Relaxed point defects in BiTiNbO6 (P1)

Each is one defect in a periodic cell, named by the atoms that it adds and removes. Nearby atoms may have rearranged, and its site needn't be the most stable one. Unless it was free, the lattice is the bulk crystal's, which may come from another functional.

Ti in place of one O atom (Bi10Nb10O59Ti11, charge -2), loosely relaxed in r2SCAN:
90
Lattice="7.8906 2.5081 6.64 1.6886 -9.3767 -6.6454 8.9621 4.3693 -6.6834" pbc="T T T"
O 10.839 -3.601 -11.5
Bi 9.11 -3.859 -10.006
O 10.228 -5.653 -8.858
O 14.991 -2.389 -8.462
Ti 10.372 -0.867 -8.498
O 7.258 -4.102 -8.429
O 9.854 -2.572 -8.41
O 12.605 -4.105 -8.164
Nb 6.636 -5.83 -8.016
O 12.057 -0.974 -7.744
O 9.333 -0.055 -7.006
Bi 13.306 -2.489 -6.655
Bi 18.413 -2.459 -6.613
Bi 7.787 -2.638 -6.544
O 6.321 -5.357 -6.168
O 12.597 1.272 -6.176
O 7.455 1.412 -6.152
O 3.556 -4.495 -5.581
O 8.953 -4.417 -5.58
O 9.849 2.431 -5.542
O 16.431 -2.968 -5.283
O 11.461 -2.976 -5.237
Ti 14.318 0.495 -5.239
Ti 2.793 -6.275 -5.076
Ti 7.962 -6.268 -5.093
Ti 9.029 0.455 -5.107
Nb 5.347 -4.116 -4.91
O 13.675 -1.143 -4.761
Nb 11.578 2.279 -4.846
Nb 10.613 -4.578 -4.738
O 8.352 -1.207 -4.733
O 5.481 0.118 -4.725
Nb 6.31 2.211 -4.732
O 15.996 0.325 -4.479
O 4.337 -6.626 -4.292
O 10.674 0.356 -4.306
O 7.067 -5.138 -3.809
O 13.272 1.352 -3.794
O 1.709 -5.425 -3.743
O 7.927 1.296 -3.7
Bi 6.534 -1.472 -3.408
Bi 12.696 5.522 -3.361
Bi 11.914 -1.262 -3.239
O 10.32 -4.158 -2.851
O 5.013 -4.01 -2.911
O 11.374 2.844 -2.91
O 16.484 2.375 -2.753
O 6.016 2.665 -2.845
O 2.205 -3.194 -2.177
O 12.795 -3.179 -2.174
O 13.939 3.651 -2.215
O 7.538 -3.103 -2.102
Ti 6.701 -5.044 -1.956
Ti 12.978 1.882 -2.002
Ti 11.94 -5.076 -1.771
O 10.063 -1.639 -1.846
Ti 7.673 1.74 -1.791
O 4.539 -1.546 -1.565
O 12.381 0.144 -1.574
Nb 3.928 -3.338 -1.449
Nb 9.271 -3.287 -1.385
O 1.626 0.154 -1.361
Nb 10.218 3.515 -1.422
Nb 15.643 3.495 -1.39
O 7.03 0.147 -1.333
O 8.337 -5.264 -1.105
O 4.043 1.575 -1.069
O 9.377 1.589 -1.131
O 14.412 1.589 -0.766
O 5.581 -4.396 -0.438
O 10.837 -4.295 -0.351
O 11.853 2.468 -0.421
O 6.56 2.594 -0.339
Bi 5.258 -0.028 0.001
Bi 10.426 -0.164 0.078
O 8.932 -2.744 0.462
O 9.901 3.747 0.534
Ti 12.924 0.963 0.612
O 6.162 -1.94 1.105
O 12.414 4.884 1.218
O 3.294 -0.424 1.359
Ti 11.542 3.096 1.497
O 11.054 1.31 1.84
O 8.352 -0.26 1.91
Nb 7.86 -2.058 1.962
O 5.447 1.55 2.014
O 7.931 2.852 2.327
O 10.504 3.725 3.013
Bi 9.21 1.308 3.398
O 7.414 0.766 4.815

Ti in place of one O atom (Bi10Nb10O59Ti11, charge +3, atomic moments summing to 0.9 μB), loosely relaxed in r2SCAN:
90
Lattice="7.8906 2.5081 6.64 1.6886 -9.3767 -6.6454 8.9621 4.3693 -6.6834" pbc="T T T"
Bi 10.669 -4.775 -13.04
O 10.869 -3.521 -11.147
Bi 9.001 -3.836 -9.87
O 7.665 -6.503 -9.543
O 10.183 -5.607 -8.752
Ti 10.391 -0.719 -8.472
O 9.6 -2.386 -8.335
O 14.945 -2.441 -8.347
O 12.586 -4.053 -8.165
O 7.168 -4.111 -8.132
Nb 6.562 -5.878 -8.03
O 12.044 -0.992 -7.768
O 9.26 0.024 -7.056
O 14.561 -0.115 -6.961
Bi 13.32 -2.503 -6.676
Bi 7.935 -2.47 -6.627
O 7.388 1.468 -6.212
O 12.632 1.249 -6.12
O 6.308 -5.656 -6.038
O 8.902 -4.532 -5.62
O 3.571 -4.406 -5.585
O 9.878 2.438 -5.597
O 6.032 -2.959 -5.382
O 11.302 -2.951 -5.257
O 16.54 -2.816 -5.315
Ti 8.004 -6.413 -5.219
Ti 9.02 0.581 -5.155
Ti 14.299 0.529 -5.057
Ti 2.695 -6.3 -4.976
Nb 5.24 -4.559 -4.815
Nb 10.613 -4.602 -4.815
Nb 11.587 2.333 -4.82
Nb 6.311 2.373 -4.805
O 8.21 -1.021 -4.686
O 13.642 -1.092 -4.549
O 5.464 0.364 -4.385
O 10.679 0.377 -4.372
O 4.393 -6.45 -4.266
O 15.976 0.454 -4.269
O 7.976 1.544 -3.796
O 13.281 1.508 -3.756
O 1.73 -5.327 -3.686
O 7.399 -5.559 -3.541
Bi 6.457 -1.309 -3.353
Bi 11.784 -1.288 -3.368
Bi 12.701 5.508 -3.346
O 5.181 -4.097 -2.872
O 11.336 2.908 -2.924
O 16.675 2.987 -2.926
O 10.074 -4.395 -2.845
Ti 8.918 -6.475 -2.543
O 2.351 -3.191 -2.112
O 12.685 -3.237 -2.068
O 13.792 3.767 -2.149
Ti 11.951 -5.163 -1.867
O 7.574 -3.27 -1.891
Ti 7.677 1.791 -1.925
Ti 13 1.845 -1.893
Ti 6.635 -5.051 -1.81
O 6.965 0.097 -1.765
O 12.294 0.125 -1.727
O 9.96 -1.589 -1.635
O 4.642 -1.61 -1.543
Nb 15.523 3.617 -1.452
Nb 10.227 3.569 -1.421
Nb 4.05 -3.37 -1.317
Nb 9.346 -3.306 -1.318
O 9.338 1.558 -1.208
O 14.684 1.651 -1.168
O 3.984 1.438 -1.125
O 6.505 2.396 -0.423
O 11.848 2.427 -0.401
O 10.827 -4.489 -0.29
Bi 10.647 0.111 -0.135
Bi 5.304 -0.017 0.005
O 9.928 3.715 0.529
O 8.937 -3.125 0.587
O 12.473 4.889 1.038
O 6.206 -1.937 1.066
O 3.363 -0.428 1.243
O 8.69 -0.4 1.323
Ti 11.663 3.039 1.514
Nb 7.895 -2.045 1.881
O 11.069 1.319 1.967
O 5.537 1.401 2.026
O 8.021 2.696 2.277
O 10.606 3.912 2.905
Bi 9.325 0.88 3.157
O 6.992 1.15 4.796
O 9.169 2.667 4.813

Ti in place of one O atom (Bi10Nb10O59Ti11, charge +5, atomic moments summing to 0.7 μB), loosely relaxed in r2SCAN:
90
Lattice="7.8906 2.5081 6.64 1.6886 -9.3767 -6.6454 8.9621 4.3693 -6.6834" pbc="T T T"
Bi 10.768 -4.976 -13.11
O 11.007 -3.667 -11.214
Bi 14.118 -3.907 -10.08
Bi 9.056 -3.855 -9.921
O 7.703 -6.454 -9.598
O 10.159 -5.623 -8.733
Ti 10.344 -0.753 -8.534
O 9.636 -2.437 -8.363
O 7.321 -4.088 -8.152
Nb 6.596 -5.841 -8.093
O 12.571 -4.071 -8.14
O 12.016 -0.934 -7.782
O 9.238 -0.088 -7.045
O 14.527 -0.058 -6.982
Bi 7.956 -2.497 -6.66
Bi 13.214 -2.489 -6.583
O 12.592 1.333 -6.152
O 7.361 1.392 -6.226
O 6.367 -5.615 -6.044
O 3.502 -4.437 -5.642
O 14.087 -4.421 -5.555
O 9.846 2.485 -5.622
O 8.861 -4.507 -5.521
O 16.572 -2.861 -5.485
Ti 8.066 -6.286 -5.395
O 6.027 -2.976 -5.414
O 11.364 -2.994 -5.442
Ti 8.985 0.535 -5.173
Ti 2.641 -6.38 -5.074
Ti 14.263 0.563 -5.035
Nb 5.174 -4.544 -4.857
Nb 6.288 2.385 -4.859
Nb 10.644 -4.57 -4.754
Nb 11.565 2.339 -4.8
O 13.468 -1.071 -4.65
O 8.226 -1.034 -4.625
O 5.469 0.407 -4.452
O 4.368 -6.462 -4.373
O 10.653 0.432 -4.389
O 15.905 0.403 -4.27
O 9.411 -6.453 -3.98
O 13.235 1.522 -3.756
O 7.962 1.551 -3.838
O 1.693 -5.414 -3.747
Bi 6.394 -1.314 -3.417
Bi 11.673 -1.29 -3.35
O 5.116 -4.069 -2.897
O 10.406 -3.968 -2.892
O 11.306 2.921 -2.905
O 16.64 2.865 -2.919
Ti 8.065 -7.01 -2.669
O 2.258 -3.146 -2.156
O 13.789 3.771 -2.187
O 6.238 -6.679 -2.052
O 7.554 -3.165 -2.116
O 12.789 -3.089 -2.113
Ti 7.7 1.772 -1.996
Ti 12.908 1.826 -1.884
Ti 11.963 -5.136 -1.842
Ti 6.6 -4.813 -1.761
O 6.864 0.111 -1.79
O 12.204 0.125 -1.753
O 1.767 0.024 -1.596
O 8.399 -5.488 -1.515
O 4.603 -1.589 -1.544
O 9.883 -1.552 -1.524
Nb 15.464 3.43 -1.451
Nb 9.319 -3.298 -1.381
Nb 10.183 3.552 -1.37
Nb 3.932 -3.364 -1.347
O 9.343 1.516 -1.275
O 4.073 1.571 -1.154
O 14.608 1.582 -1.166
O 10.803 -4.474 -0.368
O 6.606 2.397 -0.422
O 11.825 2.458 -0.382
Bi 5.287 -0.072 -0.122
Bi 10.562 0.075 -0.059
O 8.843 -3.222 0.524
O 9.797 3.612 0.576
O 6.186 -1.959 1.05
O 3.303 -0.353 1.332
O 8.654 -0.424 1.297
Ti 11.653 3.02 1.513
Nb 7.903 -2.042 1.845
O 11.111 1.342 2.071
O 5.526 1.737 2.355
O 10.532 3.879 2.903
Bi 9.364 1.111 3.347
O 7.161 1.015 4.934

Ti in place of one O atom (Bi10Nb10O59Ti11, charge -1, atomic moments summing to 0.9 μB), loosely relaxed in r2SCAN:
90
Lattice="7.8906 2.5081 6.64 1.6886 -9.3767 -6.6454 8.9621 4.3693 -6.6834" pbc="T T T"
O 10.853 -3.619 -11.503
Bi 9.115 -3.853 -10.009
O 10.231 -5.655 -8.852
O 14.98 -2.387 -8.46
Ti 10.372 -0.862 -8.5
O 7.258 -4.1 -8.426
O 9.835 -2.564 -8.401
O 12.594 -4.113 -8.155
Nb 6.635 -5.829 -8.028
O 12.054 -0.973 -7.744
O 9.318 -0.063 -7.008
Bi 13.294 -2.493 -6.651
Bi 7.832 -2.639 -6.562
Bi 18.403 -2.477 -6.623
O 6.311 -5.357 -6.173
O 12.604 1.275 -6.168
O 7.448 1.417 -6.16
O 8.944 -4.418 -5.579
O 3.534 -4.485 -5.547
O 9.845 2.424 -5.542
O 16.427 -2.96 -5.285
O 11.448 -2.967 -5.218
Ti 14.327 0.491 -5.239
Ti 2.789 -6.299 -5.076
Ti 7.957 -6.276 -5.095
Ti 9.016 0.448 -5.108
Nb 5.336 -4.134 -4.915
O 13.674 -1.14 -4.759
Nb 11.571 2.272 -4.845
Nb 10.603 -4.577 -4.736
O 8.317 -1.211 -4.726
O 5.478 0.122 -4.732
Nb 6.311 2.219 -4.733
O 16.007 0.326 -4.492
O 4.354 -6.605 -4.31
O 10.665 0.342 -4.314
O 7.04 -5.14 -3.821
O 13.264 1.329 -3.77
O 1.704 -5.448 -3.745
O 7.925 1.295 -3.7
Bi 6.52 -1.452 -3.37
Bi 12.688 5.526 -3.365
Bi 11.918 -1.253 -3.242
O 5.008 -4.009 -2.914
O 11.371 2.836 -2.901
O 10.322 -4.163 -2.85
O 16.499 2.406 -2.772
O 6.023 2.664 -2.84
O 2.204 -3.194 -2.178
O 12.795 -3.182 -2.183
O 13.934 3.656 -2.222
O 7.533 -3.103 -2.117
Ti 6.689 -5.049 -1.957
Ti 12.974 1.9 -2.004
Ti 11.939 -5.077 -1.755
O 10.057 -1.644 -1.839
Ti 7.673 1.736 -1.783
O 4.542 -1.547 -1.567
O 12.318 0.175 -1.515
Nb 3.926 -3.337 -1.445
Nb 9.26 -3.302 -1.395
O 1.621 0.153 -1.367
Nb 10.213 3.509 -1.417
Nb 15.641 3.5 -1.398
O 7.033 0.136 -1.336
O 8.332 -5.265 -1.115
O 4.038 1.575 -1.062
O 9.377 1.586 -1.104
O 14.438 1.587 -0.804
O 5.584 -4.392 -0.435
O 10.847 -4.287 -0.355
O 11.911 2.512 -0.397
O 6.554 2.587 -0.338
Bi 5.25 -0.026 0.008
Bi 10.439 -0.203 0.062
O 8.939 -2.755 0.454
O 9.911 3.753 0.543
Ti 12.989 0.992 0.591
O 6.166 -1.931 1.127
O 12.406 4.893 1.247
O 3.294 -0.433 1.365
Ti 11.528 3.106 1.516
O 8.439 -0.268 1.837
O 11.09 1.317 1.824
Nb 7.876 -2.053 1.951
O 5.448 1.541 2.019
O 7.926 2.853 2.326
O 10.51 3.72 3.011
Bi 9.209 1.305 3.395
O 7.418 0.77 4.801

Ti in place of one Bi atom (Bi9Nb10O60Ti11, charge +1), loosely relaxed in r2SCAN:
90
Lattice="7.8906 2.5081 6.64 1.6886 -9.3767 -6.6454 8.9621 4.3693 -6.6834" pbc="T T T"
O 10.899 -3.576 -11.264
Bi 9.115 -3.801 -9.967
O 7.716 -6.515 -9.542
O 10.205 -5.644 -8.664
Ti 10.396 -0.708 -8.525
O 14.969 -2.536 -8.36
O 9.58 -2.388 -8.347
O 12.591 -4.103 -8.162
O 7.291 -4.055 -8.132
Nb 6.634 -5.836 -8.039
O 12.027 -0.98 -7.764
O 9.233 -0.094 -6.982
Bi 7.956 -2.5 -6.653
Bi 13.221 -2.51 -6.625
O 12.686 1.421 -6.234
O 6.359 -5.569 -6.109
O 7.274 1.204 -6.099
O 8.9 -4.527 -5.617
O 3.61 -4.45 -5.559
O 9.859 2.455 -5.624
O 16.511 -2.901 -5.453
O 11.321 -2.995 -5.435
Ti 2.723 -6.362 -5.129
Ti 8.027 -6.352 -5.106
O 6.037 -2.859 -5.1
Ti 8.953 0.517 -5.088
Ti 14.282 0.542 -5.138
Nb 10.615 -4.612 -4.788
Nb 5.336 -4.55 -4.768
Nb 6.332 2.35 -4.811
Nb 11.568 2.317 -4.842
O 13.505 -1.054 -4.648
O 4.393 -6.583 -4.404
O 8.057 -0.951 -4.395
O 10.673 0.372 -4.418
O 15.951 0.38 -4.362
O 5.443 0.11 -4.218
O 13.245 1.483 -3.796
O 8.051 1.643 -3.772
O 7.041 -5.46 -3.744
O 1.713 -5.398 -3.724
Bi 12.661 5.473 -3.375
Bi 11.706 -1.336 -3.328
Ti 6.528 -1.117 -3.204
O 10.311 -3.999 -2.908
O 11.322 2.876 -2.931
O 16.662 2.895 -2.9
O 5.006 -4.37 -2.835
O 7.504 -2.846 -2.308
O 2.313 -3.133 -2.086
O 12.817 -3.122 -2.131
O 13.826 3.697 -2.145
O 4.962 -1.769 -2.037
Ti 6.614 -5.227 -1.877
O 6.969 0.055 -1.925
Ti 12.985 1.772 -1.899
Ti 7.735 1.861 -1.896
Ti 11.943 -5.064 -1.843
O 12.245 0.072 -1.756
Nb 9.115 -3.261 -1.477
O 9.966 -1.568 -1.519
O 16.154 5.3 -1.512
Nb 4.069 -3.322 -1.446
Nb 15.539 3.531 -1.397
Nb 10.278 3.51 -1.349
O 8.315 -5.233 -1.193
O 9.343 1.492 -1.179
O 14.637 1.492 -1.179
O 4.008 1.578 -1.061
O 10.835 -4.458 -0.364
O 5.604 -4.438 -0.361
O 6.545 2.339 -0.384
O 11.877 2.383 -0.363
Bi 9.575 -6.789 -0.038
Bi 10.607 -0.015 0.005
Bi 5.261 0.103 0.097
O 8.889 -3.081 0.485
O 9.95 3.675 0.568
O 6.187 -1.895 1.128
O 12.474 4.8 1.134
O 3.355 -0.391 1.275
O 8.647 -0.418 1.252
Ti 11.654 2.934 1.618
Nb 7.928 -2.044 1.855
O 5.522 1.347 1.939
O 10.816 1.39 2.088
O 7.984 2.829 2.322
O 10.611 3.962 2.927
Bi 9.03 1.114 3.357
O 9.532 2.591 4.944

Nb in place of one O atom (Bi10Nb11O59Ti10, charge +1), loosely relaxed in r2SCAN:
90
Lattice="7.8906 2.5081 6.64 1.6886 -9.3767 -6.6454 8.9621 4.3693 -6.6834" pbc="T T T"
Bi 10.664 -4.75 -13.063
O 10.869 -3.486 -11.145
Bi 9.038 -3.838 -9.879
O 7.692 -6.496 -9.545
O 10.201 -5.629 -8.735
Ti 10.376 -0.687 -8.477
O 14.933 -2.441 -8.396
O 9.603 -2.369 -8.342
O 12.586 -4.069 -8.191
O 7.212 -4.092 -8.124
Nb 6.614 -5.858 -8.026
O 12.018 -0.978 -7.756
O 9.25 0.04 -7.046
O 14.527 -0.114 -6.941
Bi 13.251 -2.523 -6.638
Bi 7.966 -2.437 -6.629
O 7.376 1.451 -6.189
O 6.288 -5.683 -6.066
O 12.614 1.204 -6.094
O 8.887 -4.527 -5.635
O 3.607 -4.411 -5.566
O 9.894 2.379 -5.579
O 6.067 -2.975 -5.38
O 11.341 -2.999 -5.355
O 16.56 -2.822 -5.294
Ti 7.983 -6.428 -5.194
Ti 9.021 0.581 -5.144
Ti 2.714 -6.278 -4.987
Ti 14.28 0.479 -5.044
Nb 10.595 -4.664 -4.844
Nb 5.286 -4.565 -4.79
Nb 11.596 2.304 -4.808
Nb 6.31 2.365 -4.81
O 8.214 -1.034 -4.654
O 13.614 -1.125 -4.536
O 5.463 0.367 -4.368
O 4.4 -6.448 -4.252
O 10.668 0.345 -4.337
O 15.979 0.418 -4.28
O 7.982 1.537 -3.786
O 1.739 -5.303 -3.672
O 13.299 1.495 -3.741
O 7.281 -5.438 -3.627
Bi 11.68 -1.381 -3.353
Bi 6.458 -1.322 -3.33
Bi 12.667 5.506 -3.311
O 10.153 -4.232 -2.932
O 5.104 -4.062 -2.871
O 11.36 2.896 -2.924
O 16.659 2.967 -2.916
Nb 8.948 -6.13 -2.542
O 2.315 -3.151 -2.079
O 12.739 -3.22 -2.079
O 13.805 3.774 -2.135
Ti 12.005 -5.106 -1.866
Ti 7.686 1.785 -1.918
Ti 13.028 1.793 -1.871
Ti 6.593 -5.035 -1.809
O 7.461 -3.183 -1.846
O 6.977 0.084 -1.757
O 12.266 0.076 -1.751
O 10.008 -1.689 -1.662
O 4.627 -1.599 -1.499
Nb 15.546 3.733 -1.466
Nb 10.256 3.532 -1.42
Nb 4.017 -3.361 -1.307
Nb 9.227 -3.447 -1.28
O 9.356 1.527 -1.225
O 4.021 1.439 -1.138
O 14.681 1.614 -1.148
O 6.515 2.396 -0.437
O 11.88 2.404 -0.408
O 10.861 -4.474 -0.264
Bi 10.598 -0.03 -0.194
Bi 5.311 -0.033 0.03
O 10.004 3.714 0.503
O 8.953 -3.079 0.62
O 12.48 4.894 1.028
O 6.186 -1.946 1.093
O 3.375 -0.472 1.218
O 8.647 -0.391 1.329
Ti 11.664 3.006 1.515
Nb 7.878 -2.056 1.908
O 11.047 1.312 1.967
O 5.516 1.4 2.048
O 8.085 2.664 2.106
O 10.619 3.901 2.898
Bi 9.266 0.927 3.123
O 7.036 1.181 4.792
O 9.227 2.735 4.817

Nb in place of one O atom (Bi10Nb11O59Ti10, charge +3), relaxed in r2SCAN:
90
Lattice="7.8906 2.5081 6.64 1.6886 -9.3767 -6.6454 8.9621 4.3693 -6.6834" pbc="T T T"
O 10.999 -3.568 -11.216
Bi 9.108 -3.923 -10.102
Bi 14.332 -3.858 -9.994
O 7.752 -6.546 -9.577
O 10.201 -5.669 -8.845
O 9.613 -2.431 -8.493
O 14.963 -2.379 -8.546
Ti 10.39 -0.696 -8.538
O 7.27 -4.1 -8.333
O 12.586 -4.074 -8.167
Nb 6.668 -5.87 -8.034
O 12.031 -0.983 -7.797
Bi 7.977 -2.454 -7.043
O 9.22 -0.178 -7.005
O 14.544 -0.098 -6.976
Bi 13.307 -2.524 -6.652
O 6.349 -5.567 -6.103
O 7.266 1.098 -6.115
O 12.596 1.24 -6.127
O 8.806 -4.45 -5.604
O 3.623 -4.375 -5.595
O 9.776 2.278 -5.58
O 11.42 -2.962 -5.494
O 16.629 -3.014 -5.447
Ti 8.046 -6.36 -5.187
Ti 9.045 0.475 -5.126
Ti 14.283 0.509 -5.08
Ti 2.712 -6.334 -5.031
O 6.434 -3.073 -4.972
Nb 5.287 -4.579 -4.765
Nb 10.706 -4.548 -4.816
Nb 6.281 2.253 -4.835
Nb 11.549 2.282 -4.826
O 13.559 -1.101 -4.566
O 8.548 -1.432 -4.5
O 4.43 -6.443 -4.311
O 10.681 0.319 -4.342
O 5.275 0.414 -4.27
O 15.96 0.382 -4.334
Nb 8.377 -3.253 -3.974
O 7.917 1.244 -3.76
O 13.221 1.493 -3.785
O 1.764 -5.32 -3.71
O 12.265 -5.342 -3.747
Bi 11.775 -1.347 -3.299
Bi 6.106 -1.182 -3.084
O 10.166 -3.885 -3.01
O 11.327 2.859 -2.926
O 16.636 2.888 -2.89
O 5.062 -4.078 -2.835
O 7.476 -3.165 -2.095
O 12.812 -3.205 -2.093
O 13.787 3.79 -2.126
O 2.23 -3.146 -2.034
Ti 7.679 1.772 -1.912
Ti 12.904 1.801 -1.922
Ti 6.674 -5.064 -1.764
Ti 12.063 -5.122 -1.827
O 12.238 0.083 -1.714
O 6.86 0.118 -1.573
O 4.623 -1.584 -1.486
O 9.889 -1.578 -1.465
O 16.184 5.305 -1.506
Nb 10.218 3.547 -1.434
Nb 15.49 3.558 -1.409
Nb 3.943 -3.42 -1.343
Nb 9.332 -3.355 -1.269
O 14.618 1.549 -1.332
O 8.396 -5.341 -1.157
O 9.333 1.524 -1.235
O 4.111 1.484 -1.132
O 10.901 -4.415 -0.376
O 11.848 2.414 -0.382
O 6.588 2.47 -0.395
Bi 0.031 -0.011 -0.026
Bi 10.507 0.032 -0.025
Bi 5.269 -0.019 0.149
O 9.882 3.659 0.48
O 8.919 -3.141 0.629
O 12.461 4.904 1.017
O 6.154 -1.95 1.126
O 3.22 -0.457 1.206
O 8.576 -0.424 1.24
Ti 11.536 2.991 1.493
Nb 7.889 -2.038 1.896
O 10.847 1.421 2.105
O 5.505 1.542 2.113
O 7.987 2.93 2.336
Bi 8.988 1.181 3.327
O 9.542 2.596 4.913

Nb in place of one O atom (Bi10Nb11O59Ti10, charge +5), relaxed in r2SCAN:
90
Lattice="7.8906 2.5081 6.64 1.6886 -9.3767 -6.6454 8.9621 4.3693 -6.6834" pbc="T T T"
O 11.009 -3.599 -11.246
Bi 9.093 -3.798 -10.048
Bi 14.29 -3.859 -9.94
O 7.721 -6.541 -9.492
O 10.135 -5.59 -8.735
Ti 10.353 -0.644 -8.565
O 9.688 -2.425 -8.389
O 14.884 -2.426 -8.404
O 7.351 -4.065 -8.306
O 12.559 -4.115 -8.092
Nb 6.638 -5.803 -7.995
O 12.005 -0.939 -7.859
O 14.474 -0.093 -7.053
O 9.212 -0.021 -7.081
Bi 8.248 -2.697 -6.81
Bi 13.225 -2.41 -6.693
Bi 1.786 -9.282 -6.543
O 7.025 1.145 -6.204
O 6.341 -5.269 -6.116
O 12.52 1.256 -6.149
Nb 5.858 -0.828 -5.91
O 3.501 -4.477 -5.641
O 8.932 -4.514 -5.617
O 9.723 2.334 -5.578
O 14.158 -4.378 -5.463
O 11.323 -3.048 -5.365
O 16.636 -2.931 -5.37
O 5.44 -2.572 -5.35
Ti 8.955 0.472 -5.172
Ti 2.661 -6.311 -5.059
Ti 14.244 0.511 -5.143
Ti 7.926 -6.298 -5.041
O 7.82 -1.019 -4.912
Nb 10.613 -4.66 -4.752
Nb 11.483 2.272 -4.821
Nb 5.161 -4.58 -4.731
Nb 6.413 2.363 -4.699
O 13.505 -1.094 -4.622
O 10.551 0.23 -4.393
O 15.922 0.377 -4.401
O 4.389 -6.368 -4.275
O 5.38 0.318 -4.212
O 13.192 1.465 -3.822
O 1.665 -5.381 -3.736
O 6.933 -5.28 -3.737
O 7.936 1.441 -3.733
Bi 11.737 -1.404 -3.345
O 16.561 2.824 -2.953
O 10.393 -4.037 -2.868
O 5.042 -3.904 -2.889
Bi 6.468 -1.389 -2.865
O 11.27 2.816 -2.878
O 12.834 -3.187 -2.166
O 13.824 3.752 -2.232
O 2.19 -3.112 -2.104
O 7.524 -3.188 -2.002
Ti 12.889 1.78 -1.984
Ti 6.687 -5.112 -1.829
Ti 12.002 -5.079 -1.812
Ti 7.631 1.809 -1.796
O 12.12 0.112 -1.74
O 9.828 -1.584 -1.521
O 4.616 -1.55 -1.528
O 1.698 0.071 -1.534
O 6.96 0.13 -1.463
Nb 15.529 3.582 -1.5
Nb 9.276 -3.42 -1.352
Nb 3.91 -3.322 -1.361
Nb 10.138 3.54 -1.418
O 14.637 1.521 -1.171
O 9.333 1.557 -1.183
O 8.359 -5.374 -1.123
O 4.036 1.622 -1.008
O 10.84 -4.485 -0.331
O 6.502 2.498 -0.311
O 12.088 2.505 -0.292
Bi 10.441 -0.105 -0.097
Bi 5.18 0.054 0.165
O 8.915 -3.137 0.549
O 9.895 3.567 0.568
O 6.113 -1.948 1.067
O 8.563 -0.427 1.232
O 3.157 -0.453 1.276
Ti 11.693 3.369 1.457
Nb 7.846 -2.042 1.813
O 5.384 1.505 2.053
O 7.837 2.888 2.482
O 10.521 3.682 2.96
Bi 8.989 1.299 3.516
O 7.364 0.934 4.965

Nb in place of one O atom (Bi10Nb11O59Ti10, charge +7), loosely relaxed in r2SCAN:
90
Lattice="7.8906 2.5081 6.64 1.6886 -9.3767 -6.6454 8.9621 4.3693 -6.6834" pbc="T T T"
O 10.954 -3.626 -11.181
Bi 9.024 -3.964 -10.097
O 7.712 -6.491 -9.579
O 10.193 -5.64 -8.867
O 15.028 -2.364 -8.563
O 9.599 -2.419 -8.519
Ti 10.384 -0.689 -8.535
O 7.248 -4.083 -8.272
O 12.619 -4.074 -8.212
Nb 6.649 -5.851 -8.036
O 12.025 -0.975 -7.799
Bi 8.002 -2.387 -7.107
O 9.208 -0.159 -7.021
O 14.583 -0.141 -6.885
Bi 8.991 4.302 -6.714
Bi 13.212 -2.557 -6.613
O 7.247 1.14 -6.14
O 12.62 1.211 -6.148
O 6.425 -5.567 -5.974
O 3.637 -4.28 -5.628
O 9.809 2.309 -5.639
O 11.317 -3.02 -5.505
O 16.608 -2.974 -5.472
Ti 8.153 -6.464 -5.313
O 8.791 -4.432 -5.342
Ti 9.07 0.577 -5.174
Ti 2.61 -6.417 -4.966
Ti 14.272 0.48 -5.004
Nb 6.261 2.3 -4.862
Nb 11.585 2.282 -4.857
Nb 5.139 -4.714 -4.759
Nb 10.795 -4.683 -4.807
O 6.492 -3.2 -4.792
O 8.575 -1.304 -4.465
O 13.535 -1.132 -4.53
O 10.681 0.357 -4.36
O 4.387 -6.463 -4.306
O 15.952 0.388 -4.286
O 5.268 0.469 -4.267
Nb 8.258 -3.06 -4.051
O 7.916 1.337 -3.815
O 13.205 1.489 -3.786
O 1.771 -5.321 -3.718
O 12.269 -5.295 -3.723
Bi 11.721 -1.344 -3.305
Bi 12.69 5.453 -3.299
O 10.007 -3.781 -3.115
Bi 6.018 -1.096 -3.063
O 11.345 2.885 -2.965
O 16.662 2.914 -2.883
O 5.164 -4.219 -2.79
O 7.578 -3.275 -2.24
O 2.273 -3.154 -2.084
O 13.773 3.789 -2.142
O 12.793 -3.208 -2.044
Ti 7.7 1.79 -1.995
Ti 12.897 1.776 -1.93
Ti 12.121 -5.166 -1.779
O 12.198 0.084 -1.719
Ti 6.645 -5.084 -1.568
O 6.855 0.167 -1.604
O 4.618 -1.6 -1.473
Nb 10.222 3.554 -1.516
O 16.178 5.325 -1.548
O 9.834 -1.63 -1.447
O 14.632 1.551 -1.377
Nb 15.481 3.585 -1.421
Nb 3.943 -3.446 -1.348
O 9.351 1.555 -1.311
Nb 9.395 -3.417 -1.173
O 8.41 -5.325 -1.097
O 4.16 1.5 -1.075
O 10.925 -4.394 -0.386
O 11.849 2.415 -0.406
O 6.656 2.498 -0.423
Bi 10.44 0.078 -0.074
Bi 5.296 -0.062 0.185
O 9.892 3.674 0.436
O 8.88 -3.182 0.64
O 12.428 4.907 1
O 6.136 -1.977 1.148
O 3.273 -0.45 1.213
O 8.541 -0.434 1.238
Ti 11.585 2.978 1.415
Nb 7.854 -2.026 1.929
O 10.873 1.448 2.071
O 5.562 1.575 2.108
O 8.068 2.866 2.257
Bi 9.038 1.134 3.331
O 9.58 2.591 4.911
